Relaxed structures from a DFT study of the recoil ejection of Cl from the surface of initially bare Si(100), with buckled dimers (p(2×2)), then modified (added Cl: 3.4 per nm²)

They can include metastable forms, forms that only their symmetry keeps from distorting, and reference structures, such as a clean host or a free molecule. Many lattices were held, and may come from another functional. Learned potentials proposed many of the starting structures, and made any amorphous part.

A slab (4 Cl, 16 H and 56 Si atoms), relaxed in r2SCAN with the first 32 atoms held:
76
Lattice="10.8715 0 0 0 10.8715 0 0 0 24.9" pbc="T T F"
H 0.814 0.797 2.007
H 6.227 0.815 2
H 1.92 1.904 2.007
H 7.338 1.927 2
H 3.515 3.532 2.007
H 8.969 3.509 2
H 4.622 4.638 2.007
H 10.08 4.62 2
H 6.25 6.233 2.007
H 0.791 6.251 2
H 7.356 7.339 2.007
H 1.903 7.362 2
H 3.533 8.945 2
H 8.951 8.968 2.007
H 4.644 10.056 2
H 10.057 10.074 2.007
Si 0 0 2.928
Si 5.436 0 2.928
Si 2.718 2.718 2.928
Si 8.154 2.718 2.928
Si 0 5.436 2.928
Si 5.436 5.436 2.928
Si 2.718 8.154 2.928
Si 8.154 8.154 2.928
Si 4.077 1.359 4.287
Si 9.513 1.359 4.287
Si 1.359 4.077 4.287
Si 6.795 4.077 4.287
Si 4.077 6.795 4.287
Si 9.513 6.795 4.287
Si 1.359 9.513 4.287
Si 6.795 9.513 4.287
Si 8.144 0.01 5.648
Si 10.831 2.759 5.638
Si 2.708 5.446 5.648
Si 8.172 5.417 5.64
Si 5.395 8.194 5.638
Si 2.736 10.853 5.64
Si 5.465 2.688 5.65
Si 0.03 8.124 5.65
Si 1.345 1.373 6.886
Si 4.087 4.067 6.939
Si 6.78 6.809 6.886
Si 9.522 9.503 6.939
Si 6.809 1.345 7.082
Si 9.502 4.087 7.099
Si 1.373 6.781 7.082
Si 4.066 9.523 7.099
Si 2.725 2.677 8.234
Si 5.476 5.428 8.235
Si 8.161 8.113 8.235
Si 0.041 10.864 8.235
Si 5.436 0.014 8.494
Si 8.139 2.718 8.494
Si 0 5.45 8.494
Si 2.704 8.154 8.494
Si 9.613 1.315 9.728
Si 1.404 3.977 9.727
Si 4.177 6.75 9.728
Si 6.84 9.413 9.727
Si 4.044 1.472 9.76
Si 6.682 4.11 9.761
Si 9.479 6.907 9.76
Si 1.246 9.546 9.76
Si 3.492 4.662 10.501
Si 8.927 10.099 10.5
Si 2.27 0.448 10.923
Si 7.705 5.884 10.923
Si 0.563 2.156 10.957
Si 5.999 7.591 10.957
Si 5.047 3.107 11.171
Si 10.481 8.544 11.169
Cl 0.061 2.658 12.894
Cl 8.189 5.401 12.874
Cl 5.497 8.093 12.894
Cl 2.754 10.837 12.874
